Relaxed surfaces of Ag3Sn3Ge2P6 (I-43m)

Miller indices refer to the conventional cell with roughly a = 10.7 Å. A slab's termination, or an adsorbate's site, needn't be the most stable one. Unless it was free, the lattice is the bulk crystal's, which may come from another functional.

A (211) slab (18 Ag, 12 Ge, 36 P and 18 Sn atoms), relaxed in r2SCAN+rVV10 with the first 31 atoms held:
84
Lattice="9.282 0 0 0 15.1575 0 0 0 27.2382" pbc="T T F"
P 4.052 1.896 11.287
P 4.052 13.261 11.287
Ag 4.256 7.579 11.576
Ge 4.457 4.239 11.861
P 6.779 7.579 11.86
Ge 4.457 10.918 11.861
P 6.776 3.565 12.25
P 6.776 11.593 12.25
Ag 5.026 0 12.666
P 0.958 5.91 13.086
P 0.958 9.247 13.086
Sn 7.735 5.684 13.215
Sn 7.735 9.473 13.215
P 0.591 1.669 13.345
P 0.591 13.489 13.345
Ag 7.35 1.423 13.487
Ag 7.35 13.735 13.487
P 3.682 7.579 14.049
P 4.052 3.565 14.177
P 4.052 11.593 14.177
Ge 2.098 0 14.308
Sn 1.547 3.789 14.308
Sn 1.547 11.368 14.308
Ge 1.363 7.579 14.828
Ag 5.026 1.423 15.13
Ag 5.026 13.735 15.13
Sn 4.641 5.684 15.402
Sn 4.641 9.473 15.402
P 7.146 5.683 15.663
P 7.146 9.475 15.663
Ag 7.35 0 15.951
P 4.034 0 7.212
P 3.758 3.948 7.698
P 3.758 11.209 7.698
Ge 1.767 2.822 7.805
Ge 1.767 12.335 7.805
Ag 1.755 0 7.898
P 6.914 5.688 8.41
P 6.914 9.47 8.41
P 7.213 1.668 8.668
Sn 4.707 1.874 8.737
Sn 4.707 13.284 8.737
P 7.213 13.49 8.668
Ag 2.683 7.579 9.043
Ag 4.597 5.631 9.368
Ag 4.597 9.527 9.368
Ge 7.203 7.579 9.571
P 0.944 4.003 9.739
P 0.944 11.155 9.739
P 0.455 0 9.892
Sn 7.698 3.8 9.886
Sn 7.698 11.357 9.886
Ge 7.394 0 10.442
Ag 2.265 5.715 10.983
Ag 2.265 9.442 10.983
Sn 1.562 1.928 11.058
Sn 1.562 13.23 11.058
P 0.582 0 16.163
Ge 7.56 3.323 16.277
Ge 7.56 11.835 16.277
Ag 8.579 7.579 16.46
P 0.602 3.973 16.676
P 0.602 11.184 16.676
Sn 1.597 1.82 17.547
P 4.096 1.797 17.472
Sn 1.597 13.337 17.547
P 4.096 13.361 17.472
Ag 1.405 6.177 17.611
Ag 1.405 8.98 17.611
P 3.876 5.826 17.82
P 3.876 9.332 17.82
P 6.695 0 18.381
P 7.108 3.941 18.591
P 7.108 11.217 18.591
Ge 5.227 7.579 18.706
Ag 7.985 6.223 18.757
Ag 7.985 8.934 18.757
Ge 4.363 0 19.087
Sn 4.557 3.701 19.244
Sn 4.557 11.456 19.244
Sn 7.888 1.803 19.643
Sn 7.888 13.354 19.643
P 1.058 1.095 19.998
P 1.058 14.063 19.998

A (100) slab (12 Ag, 8 Ge, 24 P and 12 Sn atoms), relaxed in r2SCAN+rVV10:
56
Lattice="10.7179 0 0 0 10.7179 0 0 0 26.4531" pbc="T T F"
Sn 5.359 0 7.471
Ge 8.728 2.06 7.889
Ge 1.99 8.658 7.889
Ag 0 0 8.183
P 1.765 1.541 8.72
P 8.953 9.177 8.72
P 6.608 1.628 9.041
P 9.228 4.023 9.018
P 1.49 6.695 9.018
P 4.11 9.09 9.041
Sn 0.196 2.731 10.274
Sn 10.522 7.987 10.274
Sn 8.012 0.012 10.426
Sn 2.706 10.706 10.426
Ag 7.827 4.771 10.952
Ag 2.891 5.947 10.952
Ag 5.827 2.914 11.086
Ag 4.891 7.804 11.086
P 1.714 4.008 11.88
P 9.004 6.709 11.88
P 9.488 1.377 11.997
P 3.986 1.564 11.957
P 6.732 9.153 11.957
P 1.23 9.341 11.997
Ag 5.359 5.359 12.755
Ge 7.841 2.886 12.873
Ge 2.877 7.832 12.873
Sn 0 5.359 13.11
Sn 5.359 0 13.343
Ge 2.482 2.473 13.58
Ge 8.236 8.245 13.58
Ag 0 0 13.698
P 9.345 3.795 14.497
P 4.129 3.982 14.456
P 6.589 6.736 14.456
P 1.373 6.923 14.497
P 7.073 1.351 14.573
P 3.645 9.367 14.573
Ag 0.468 2.445 15.367
Ag 10.249 8.273 15.367
Ag 2.468 0.588 15.501
Ag 8.25 10.13 15.501
Sn 2.653 5.347 16.027
Sn 8.065 5.371 16.027
Sn 5.555 2.628 16.179
Sn 5.163 8.09 16.179
P 3.869 1.336 17.435
P 1.249 3.731 17.412
P 9.469 6.987 17.412
P 6.849 9.382 17.435
P 7.124 3.818 17.733
P 3.594 6.9 17.733
Ag 5.359 5.359 18.27
Ge 3.369 3.299 18.564
Ge 7.349 7.419 18.564
Sn 0 5.359 18.982

A (211) slab (18 Ag, 12 Ge, 36 P and 18 Sn atoms), relaxed in r2SCAN+rVV10 with the first 30 atoms held:
84
Lattice="9.282 0 0 0 15.1575 0 0 0 27.5267" pbc="T T F"
P 0.958 1.896 11.576
P 0.958 13.261 11.576
Ag 1.162 7.579 11.864
Ge 1.363 4.239 12.15
P 3.685 7.579 12.148
Ge 1.363 10.918 12.15
P 3.682 3.565 12.539
P 3.682 11.593 12.539
Ag 1.932 0 12.954
P 7.146 5.91 13.374
P 7.146 9.247 13.374
Sn 4.641 5.684 13.503
Sn 4.641 9.473 13.503
P 6.779 1.669 13.634
P 6.779 13.489 13.634
Ag 4.256 1.423 13.776
Ag 4.256 13.735 13.776
P 0.588 7.579 14.338
P 0.958 3.565 14.466
P 0.958 11.593 14.466
Ge 8.286 0 14.597
Sn 7.735 3.789 14.597
Sn 7.735 11.368 14.597
Ge 7.551 7.579 15.116
Ag 1.932 1.423 15.418
Ag 1.932 13.735 15.418
Sn 1.547 5.684 15.691
Sn 1.547 9.473 15.691
P 4.052 5.683 15.951
P 4.052 9.475 15.951
P 6.248 9.23 7.45
P 0.851 15.091 7.535
P 0.739 10.897 7.863
P 0.858 4.03 8.005
Ag 7.875 0.48 8.098
Ge 8.047 3.141 8.135
Ge 7.837 10.583 8.427
P 4.366 9.302 8.664
P 4.108 1.636 8.949
P 3.741 5.772 8.852
P 3.984 13.441 8.916
Sn 1.602 1.812 9.044
Sn 1.442 13.128 9.022
Ag 7.522 7.795 9.116
Ag 1.021 8.828 9.315
Ag 1.339 5.889 9.619
Ge 4.87 7.413 10.029
P 6.601 0.057 10.078
Sn 4.568 3.79 10.148
P 7.116 4.101 10.128
Sn 4.561 11.357 10.158
P 7.053 11.214 10.468
Ge 4.261 15.117 10.711
Ag 8.238 6.108 11.125
Sn 7.732 1.951 11.342
Ag 8.463 9.297 11.315
Sn 7.775 13.413 11.348
Ag 4.275 0.032 16.31
P 6.808 0.045 16.472
Ge 4.464 3.346 16.569
Ge 4.45 11.813 16.553
Ag 5.478 7.573 16.747
P 6.784 3.969 16.899
P 6.794 11.187 16.94
P 0.941 13.157 17.701
P 0.731 2.028 17.755
Ag 7.605 6.151 17.844
Ag 7.581 8.972 17.867
Sn 7.702 13.346 17.916
P 0.795 5.812 18.123
P 0.766 9.317 18.115
Sn 7.448 1.842 18.153
Ge 1.73 0.064 18.275
P 3.925 0.138 18.91
P 4.081 3.818 18.881
P 3.945 11.125 18.857
Ag 4.839 6.138 18.987
Ge 2.122 7.565 19.038
Ag 4.848 8.849 19.067
Sn 1.595 3.749 19.606
Sn 1.456 11.385 19.618
Sn 4.97 13.191 19.713
Sn 5.314 1.998 20.275
P 7.235 13.71 20.343

A (211) slab (18 Ag, 12 Ge, 36 P and 18 Sn atoms), relaxed in r2SCAN+rVV10 with the first 30 atoms held:
84
Lattice="9.282 0 0 0 15.1575 0 0 0 27.5267" pbc="T T F"
P 0.958 1.896 11.576
P 0.958 13.261 11.576
Ag 1.162 7.579 11.864
Ge 1.363 4.239 12.15
P 3.685 7.579 12.148
Ge 1.363 10.918 12.15
P 3.682 3.565 12.539
P 3.682 11.593 12.539
Ag 1.932 0 12.954
P 7.146 5.91 13.374
P 7.146 9.247 13.374
Sn 4.641 5.684 13.503
Sn 4.641 9.473 13.503
P 6.779 1.669 13.634
P 6.779 13.489 13.634
Ag 4.256 1.423 13.776
Ag 4.256 13.735 13.776
P 0.588 7.579 14.338
P 0.958 3.565 14.466
P 0.958 11.593 14.466
Ge 8.286 0 14.597
Sn 7.735 3.789 14.597
Sn 7.735 11.368 14.597
Ge 7.551 7.579 15.116
Ag 1.932 1.423 15.418
Ag 1.932 13.735 15.418
Sn 1.547 5.684 15.691
Sn 1.547 9.473 15.691
P 4.052 5.683 15.951
P 4.052 9.475 15.951
P 6.201 9.3 7.417
P 0.851 15.094 7.535
P 0.732 10.913 7.86
P 0.842 4.036 8.041
Ag 7.875 0.494 8.095
Ge 8.037 3.151 8.17
Ge 7.818 10.621 8.408
P 4.374 9.279 8.708
P 4.105 1.652 8.947
P 3.715 5.825 8.898
P 3.982 13.441 8.918
Sn 1.598 1.811 9.044
Ag 7.582 7.886 9.007
Sn 1.439 13.131 9.02
Ag 1.084 8.868 9.33
Ag 1.281 5.91 9.641
P 6.608 0.071 10.084
Sn 4.553 3.815 10.139
P 7.102 4.132 10.142
Ge 4.974 7.402 10.075
Sn 4.562 11.356 10.162
P 7.056 11.215 10.472
Ge 4.265 15.129 10.696
Ag 8.1 6.253 11.088
Sn 7.73 1.973 11.344
Ag 8.455 9.285 11.298
Sn 7.776 13.416 11.347
Ag 4.276 0.033 16.31
P 6.812 0.052 16.476
Ge 4.465 3.349 16.563
Ge 4.451 11.808 16.555
Ag 5.481 7.572 16.745
P 6.783 3.972 16.899
P 6.795 11.194 16.941
P 0.744 2.031 17.747
P 0.94 13.156 17.703
Ag 7.611 6.152 17.837
Ag 7.576 8.978 17.868
Sn 7.702 13.352 17.922
P 0.8 5.812 18.128
P 0.76 9.317 18.117
Sn 7.462 1.852 18.152
Ge 1.747 0.062 18.255
P 3.938 0.132 18.909
P 4.09 3.808 18.88
P 3.94 11.128 18.859
Ag 4.826 6.136 18.98
Ge 2.119 7.57 19.048
Ag 4.828 8.847 19.06
Sn 1.603 3.744 19.601
Sn 1.452 11.386 19.622
Sn 4.975 13.184 19.724
Sn 5.322 1.991 20.271
P 7.245 13.687 20.355

A (111) slab (24 Ag, 16 Ge, 48 P and 24 Sn atoms), relaxed in r2SCAN+rVV10 with the first 56 atoms held:
112
Lattice="15.1575 0 0 7.5787 13.1267 0 0 0 25.1916" pbc="T T F"
P 5.91 3.412 10.296
P 9.247 3.412 10.296
P 7.579 6.302 10.296
P 11.593 6.693 10.294
P 18.722 6.693 10.294
P 15.157 12.867 10.294
P 13.489 3.153 10.663
P 16.826 3.153 10.663
P 9.475 10.105 10.663
P 20.84 10.105 10.663
P 11.143 12.995 10.663
P 19.172 12.995 10.663
Ag 13.735 7.93 10.867
Ag 16.58 7.93 10.867
Ag 15.157 10.394 10.867
Ge 15.157 4.895 11.069
Ge 11.818 10.679 11.069
Ge 18.497 10.679 11.069
Sn 5.684 1.094 11.253
Sn 9.473 1.094 11.253
Sn 3.789 4.376 11.253
Sn 11.368 4.376 11.253
Sn 5.684 7.657 11.253
Sn 9.473 7.657 11.253
Ag 1.423 0.821 11.638
Ag 13.735 0.821 11.638
Ag 7.579 11.484 11.638
Ge 7.579 4.376 11.804
P 15.157 4.116 13.388
P 13.489 7.788 13.39
P 16.826 7.788 13.39
P 15.157 10.678 13.39
P 11.143 11.069 13.388
P 19.172 11.069 13.388
P 5.683 1.354 13.757
P 9.475 1.354 13.757
P 4.014 4.244 13.757
P 11.143 4.244 13.757
P 5.91 7.528 13.757
P 9.247 7.528 13.757
Ag 15.157 1.643 13.961
Ag 9.001 12.305 13.961
Ag 21.314 12.305 13.961
Ge 3.34 1.928 14.163
Ge 11.818 1.928 14.163
Ge 7.579 9.271 14.163
Sn 13.263 5.469 14.347
Sn 17.052 5.469 14.347
Sn 11.368 8.751 14.347
Sn 18.947 8.751 14.347
Sn 13.263 12.033 14.347
Sn 17.052 12.033 14.347
Ag 7.579 2.733 14.732
Ag 6.156 5.197 14.732
Ag 9.001 5.197 14.732
Ge 15.157 8.751 14.898
P 3.781 2.183 6.756
P 11.377 2.183 6.756
P 7.579 8.761 6.756
P 15.157 1.929 7.147
P 13.615 5.628 7.06
P 16.7 5.628 7.06
P 11.681 8.977 7.06
P 18.634 8.977 7.06
P 13.224 11.649 7.06
P 17.091 11.649 7.06
P 9.25 12.162 7.147
P 21.065 12.162 7.147
Ag 5.49 3.169 8.013
Ag 9.668 3.169 8.013
Ag 7.579 6.788 8.013
Sn 3.772 0.012 8.083
Sn 11.385 0.012 8.083
Sn 1.896 3.261 8.083
Sn 13.261 3.261 8.083
Ge 12.121 6.998 8.054
Ge 18.194 6.998 8.054
Sn 5.703 9.854 8.083
Sn 9.455 9.854 8.083
Ge 15.157 12.257 8.054
Ge 0 0 8.645
Ag 15.157 7.006 8.562
Ag 13.646 9.624 8.562
Ag 16.669 9.624 8.562
P 3.954 2.283 16.475
P 11.203 2.283 16.475
P 15.157 2.27 16.453
P 7.579 8.561 16.475
P 9.545 11.992 16.453
P 20.77 11.992 16.453
Ge 0 0 16.642
Ag 6.099 3.521 16.893
Ag 9.059 3.521 16.893
P 13.162 5.599 16.876
P 17.153 5.599 16.876
Ag 7.579 6.084 16.893
Ag 15.157 7.052 16.944
P 11.43 8.6 16.876
P 18.885 8.6 16.876
Ag 13.686 9.601 16.944
Ag 16.629 9.601 16.944
P 13.425 12.055 16.876
P 16.89 12.055 16.876
Ge 7.579 0.531 17.076
Ge 4.249 6.298 17.076
Ge 10.908 6.298 17.076
Sn 3.746 0.144 17.924
Sn 11.412 0.144 17.924
Sn 1.998 3.172 17.924
Sn 13.16 3.172 17.924
Sn 5.831 9.811 17.924
Sn 9.327 9.811 17.924

A (411) slab (30 Ag, 20 Ge, 60 P and 30 Sn atoms), relaxed in r2SCAN+rVV10 with the first 49 atoms held:
140
Lattice="15.1575 0 0 -7.5787 16.0769 0 0 0 26.876" pbc="T T F"
Sn -3.789 9.825 11.464
Sn 3.789 9.825 11.464
Ge 0 9.295 11.614
P 7.579 7.699 11.795
P -5.683 13.738 11.764
P 5.683 13.738 11.764
Ge 7.579 10.143 11.913
P 3.565 7.379 12.019
P 11.593 7.379 12.019
Sn 5.684 3.573 12.095
Sn 9.473 3.573 12.095
Ag 0 13.62 12.097
Ag -1.423 4.018 12.252
Ag 1.423 4.018 12.252
Ge -3.34 13.503 12.427
Ge 3.34 13.503 12.427
P 5.91 1.128 12.653
P 9.247 1.128 12.653
P 1.669 1.551 12.803
P 13.489 1.551 12.803
P 0 11.269 13.057
Ag -1.423 6.7 13.201
Ag 1.423 6.7 13.201
Sn 5.684 7.145 13.358
Sn 9.473 7.145 13.358
P -4.014 11.378 13.433
P 4.014 11.378 13.433
Ag 7.579 13.175 13.356
Sn 3.789 0.893 13.99
Sn 11.368 0.893 13.99
Ge 0 0.363 14.14
P 5.683 4.806 14.29
P 9.475 4.806 14.29
P 0 14.845 14.321
Ge 7.579 1.211 14.44
P -4.014 14.524 14.545
P 4.014 14.524 14.545
Ag 0 4.688 14.624
Sn -1.895 10.718 14.621
Sn 1.895 10.718 14.621
Ag 6.156 11.163 14.779
Ag 9.001 11.163 14.779
Ge 3.34 4.572 14.953
Ge 11.818 4.572 14.953
P -1.669 8.273 15.179
P 1.669 8.273 15.179
P 5.91 8.697 15.329
P 9.247 8.697 15.329
P 0 2.338 15.583
P 5.959 3.145 7.252
P 9.37 3.146 7.253
P 1.938 4.359 7.59
Ge -4.574 15.096 7.583
Ge 4.605 15.124 7.602
P -1.657 4.537 7.809
Sn 1.918 8.711 7.991
Ag 5.549 5.371 8.134
Ag 9.405 5.326 8.285
P -3.493 13.181 8.325
P 3.497 13.218 8.338
P 7.576 13.931 8.253
Sn -1.078 8.593 8.376
Ge 7.654 2.084 8.559
Sn 3.868 2.846 8.643
Sn 11.461 2.924 8.673
P 1.763 6.099 8.949
Ag 5.457 8.011 9.02
P -1.932 6.3 9.07
Ag 9.352 7.967 9.111
P 7.595 15.999 9.085
Ge 0.253 3.816 9.242
Ag -0.002 15.546 9.181
P 3.979 0.357 9.319
P 11.251 0.422 9.332
Sn -5.631 12.666 9.472
Sn 5.626 12.66 9.475
Ag -1.45 12.946 9.789
Ag 1.487 12.899 9.823
Ag 7.371 6.139 10.019
Ge 3.876 6.184 10
Ge 11.085 6.256 10.018
P 1.669 10.248 10.123
P 5.916 10.168 10.106
P 9.241 10.183 10.119
P -1.658 10.349 10.176
P 7.588 3.765 10.411
Sn -5.663 16.065 10.803
Sn 5.703 16.06 10.811
P 3.566 4.051 10.905
P 11.593 4.144 10.925
Ag -0.014 6.085 10.868
Ag -1.988 15.371 11.016
Ag 2.009 15.372 10.993
Ag 7.581 3.626 15.592
Ag -6.189 14.051 15.644
Ag 6.198 14.062 15.634
Sn -1.917 14.293 15.919
Sn 1.917 14.293 15.919
P 3.954 2.443 15.986
P 11.21 2.441 15.988
Sn -3.767 8.005 16.589
Sn 3.766 8.011 16.592
Ge 7.581 7.763 16.781
P -2.102 11.968 16.824
P 2.107 11.969 16.824
P 0.003 5.957 16.948
Ge 0.001 8.34 16.903
Ag 7.571 11.936 16.909
Ag 6.096 1.615 16.968
Ag 9.065 1.62 16.971
P 11.343 5.549 17.117
P 3.809 5.554 17.118
Sn 1.822 1.877 17.247
Sn 13.339 1.875 17.248
Ag 6.225 5.472 17.308
Ag 8.928 5.476 17.313
Ge -4.54 11.396 17.328
Ge 4.544 11.397 17.328
Ag 0.003 10.934 17.632
P -5.787 15.464 17.717
P 5.798 15.46 17.711
P 7.58 9.689 18.148
P -1.803 15.5 18.13
P 1.816 15.505 18.129
Ag 7.578 3.367 18.464
P -3.57 9.589 18.517
P 3.574 9.594 18.52
Sn -1.785 5.674 18.822
Sn 1.782 5.672 18.826
Ge 0.009 14.15 18.936
P 7.581 13.165 19.074
P -1.103 3.112 19.332
P 1.112 3.115 19.333
Ge 7.581 15.555 19.351
P -5.578 12.344 19.461
P 5.583 12.345 19.458
Sn -4.084 14.918 19.574
Sn 4.096 14.918 19.574
Sn 5.719 9.659 19.999
Sn 9.442 9.658 19.996

A (310) slab (24 Ag, 16 Ge, 48 P and 24 Sn atoms), relaxed in r2SCAN+rVV10 with the first 46 atoms held:
112
Lattice="10.7179 0 0 -5.359 16.9466 0 0 0 27.9572" pbc="T T F"
Sn 0 0.847 11.437
P 9.059 5.085 11.436
Sn 5.359 9.321 11.437
Ag 5.359 1.481 11.648
P 4.018 13.455 11.739
Ge 2.361 11.661 11.882
P 1.341 7.726 11.981
P 6.7 7.324 12.182
Ag 3.347 3.389 12.284
Ag 7.371 3.389 12.284
P 1.341 16.401 12.386
P -4.018 15.999 12.587
Ge -2.998 12.064 12.686
P -1.341 10.27 12.829
Ag 5.359 5.298 12.92
P 9.059 1.693 13.132
Sn 0 5.931 13.131
Sn 0 14.405 13.131
P 4.018 10.471 13.231
Ge 2.998 0.402 13.777
Ag 5.359 14.193 13.765
P 1.659 4.237 13.98
Sn -2.679 8.473 13.979
Sn 2.679 8.473 13.979
P 1.659 12.709 13.977
Ag 5.359 2.753 14.193
Ge 2.998 16.544 14.18
P 4.018 6.476 14.726
Sn 0 2.542 14.826
Sn 0 11.015 14.826
P -1.659 15.253 14.825
Ag 5.359 11.649 15.037
P -1.341 6.677 15.128
Ge 7.72 4.883 15.271
P 6.7 0.947 15.371
P 1.341 0.545 15.572
Ag -3.347 13.557 15.673
Ag 3.347 13.557 15.673
P 6.7 9.623 15.775
P 1.341 9.221 15.976
Ge 2.361 5.285 16.076
P 4.018 3.491 16.219
Ag 5.359 15.466 16.309
Sn 5.359 7.626 16.521
P -1.659 11.861 16.521
Sn 0 16.099 16.521
Sn 8.758 5.738 7.396
Ge -1.81 13.353 7.7
P 6.046 1.566 7.787
P 9.383 3.274 7.909
P 3.149 12.62 7.893
Sn -0.091 15.821 7.872
Sn 6.013 8.289 8.217
Ag -4.683 16.616 8.167
P 4.493 2.833 8.297
P -3.793 14.338 8.541
Ge 2.622 1.308 8.631
P 1.526 6.072 8.708
P 1.548 13.822 8.813
P 6.705 5.922 9.018
Ag -0.116 7.845 9.119
Ag 2.394 10.553 9.157
P 9.307 0.162 9.398
Ge 7.831 2.196 9.383
Ag -0.168 12.066 9.383
Ag -1.943 9.817 9.53
P 3.811 8.508 9.591
Sn 5.132 12.744 9.555
Sn 0.142 4.265 9.694
P 4.204 0.041 9.932
Ag 5.252 4.239 10.343
Ge 8.273 7.108 10.387
P 6.873 11.076 10.508
P 1.744 2.483 10.596
Ge 2.973 6.428 10.581
Sn 2.675 15.252 10.594
Sn -2.677 15.187 10.651
Ag 0.427 9.883 11.02
P -1.349 13.219 11.384
P 9.381 3.74 16.584
Ag 0.499 6.992 16.855
Ge 3.022 10.547 17.226
Sn 8.045 1.767 17.305
Sn 2.673 1.684 17.381
P 6.922 5.902 17.447
P 1.574 14.341 17.438
Ge -2.427 9.852 17.594
Ag 5.243 12.87 17.56
P 4.13 16.833 17.994
Ag -1.825 7.231 18.331
Sn 5.159 4.231 18.389
P 3.937 8.6 18.398
Sn -0.168 12.669 18.408
Ge -3.311 14.778 18.546
P -1.503 16.685 18.547
Ag -0.139 4.89 18.623
Ag 2.466 6.508 18.85
P 6.966 11.457 18.798
Ag 0.47 8.594 19.074
P 1.533 3.066 19.188
P 1.512 10.882 19.154
Ge 2.459 15.654 19.292
P 6.954 2.617 19.422
P 4.302 14.17 19.642
Ag 5.884 0.432 19.739
P -2.365 12.878 19.872
P 3.135 4.361 20.021
Sn -0.137 0.945 20.082
Ge 8.992 3.476 20.301
Sn 5.666 9.577 20.252
Sn 3.675 11.786 20.298
P -4.736 15.272 20.559

A (110) slab (24 Ag, 16 Ge, 48 P and 24 Sn atoms), relaxed in r2SCAN+rVV10:
112
Lattice="9.282 0 0 -3.094 17.5023 0 0 0 29.5575" pbc="T T F"
P 3.661 4.498 6.939
P 6.757 6.905 7.07
Ge 1.571 3.826 7.448
Ge -0.943 8.535 7.574
Ag 4.473 6.614 7.961
Ag -0.212 2.217 8.172
Sn -1.613 12.501 8.592
P 4.187 14.176 8.645
P 3.746 0.715 8.69
P 6.819 10.004 8.716
P 0.839 5.648 8.792
Sn 4.423 3.106 8.88
Sn 7.581 5.539 8.944
P 0.889 11.759 8.97
P 6.964 3.084 9.11
Ag 4.575 9.129 9.302
Sn 1.81 14.014 9.292
Ag 2.222 7.606 9.355
Ag 5.291 16.217 9.417
Ag 1.462 0.339 9.48
Ge 4.435 6.742 10.692
Ge -1.733 15.493 10.708
P 7.094 0.256 10.83
P 0.399 2.196 10.842
P 0.823 9.032 10.793
P 3.585 10.865 10.787
Sn 4.591 0.037 10.914
Sn 7.587 8.935 10.883
Sn 4.68 13.144 10.906
Sn 1.476 4.475 10.977
P 3.988 4.406 11.104
P -2.101 13.182 11.099
P 6.768 6.534 11.162
P 0.625 15.192 11.184
Ge 1.257 11.354 11.368
Ge 7.347 2.577 11.481
Sn 1.503 1.165 12.897
P 3.932 7.432 12.947
Sn 1.425 7.77 12.882
Sn 4.541 9.901 12.896
Sn 4.596 16.455 12.912
P -2.16 16.207 12.967
P 4.007 1.237 13.076
P 0.48 5.448 13.09
P 7.046 10.044 13.101
P 3.701 14.11 13.063
Ag 5.114 3.508 13.236
Ag 1.182 13.912 13.308
Ag 7.209 5.429 13.389
Ag -1.273 12.411 13.358
P 6.734 0.339 14.779
P 0.57 2.554 14.779
Ag 7.358 2.869 14.779
Ge 2.005 4.537 14.779
Ag 4.675 5.811 14.779
Ge 7.468 8.292 14.779
P 0.48 9.099 14.779
P 3.571 11.248 14.779
Ag 1.045 11.533 14.779
Ge 5.152 13.131 14.779
Ag -0.995 14.885 14.779
Ge 1.319 17.028 14.779
Ag 7.209 5.429 16.168
Ag -1.273 12.411 16.199
Ag 1.182 13.912 16.249
Ag 5.114 3.508 16.322
P 4.007 1.237 16.481
P 0.48 5.448 16.468
P 7.046 10.044 16.457
P 3.701 14.11 16.494
P 3.932 7.432 16.61
P -2.16 16.207 16.591
Sn 4.596 16.455 16.646
Sn 1.503 1.165 16.661
Sn 1.425 7.77 16.676
Sn 4.541 9.901 16.661
Ge 7.347 2.577 18.077
Ge 1.257 11.354 18.189
P 6.768 6.534 18.395
P 0.625 15.192 18.374
P 3.988 4.406 18.453
P -2.101 13.182 18.458
Sn 4.591 0.037 18.643
Sn 1.476 4.475 18.58
P 7.094 0.256 18.727
P 0.399 2.196 18.715
Sn 7.587 8.935 18.675
Sn 4.68 13.144 18.651
P 0.823 9.032 18.765
P 3.585 10.865 18.771
Ge -1.733 15.493 18.849
Ge 4.435 6.742 18.865
Ag 1.462 0.339 20.078
Ag 5.291 16.217 20.14
Ag 2.222 7.606 20.203
Ag 4.575 9.129 20.256
Sn 1.81 14.014 20.265
P 6.964 3.084 20.447
Sn 7.581 5.539 20.613
P 0.889 11.759 20.587
Sn 4.423 3.106 20.678
P 0.839 5.648 20.766
P 6.819 10.004 20.842
P 3.746 0.715 20.867
P 4.187 14.176 20.912
Sn -1.613 12.501 20.965
Ag -0.212 2.217 21.385
Ag 4.473 6.614 21.596
Ge -0.943 8.535 21.984
Ge 1.571 3.826 22.109
P 6.757 6.905 22.487
P 3.661 4.498 22.618
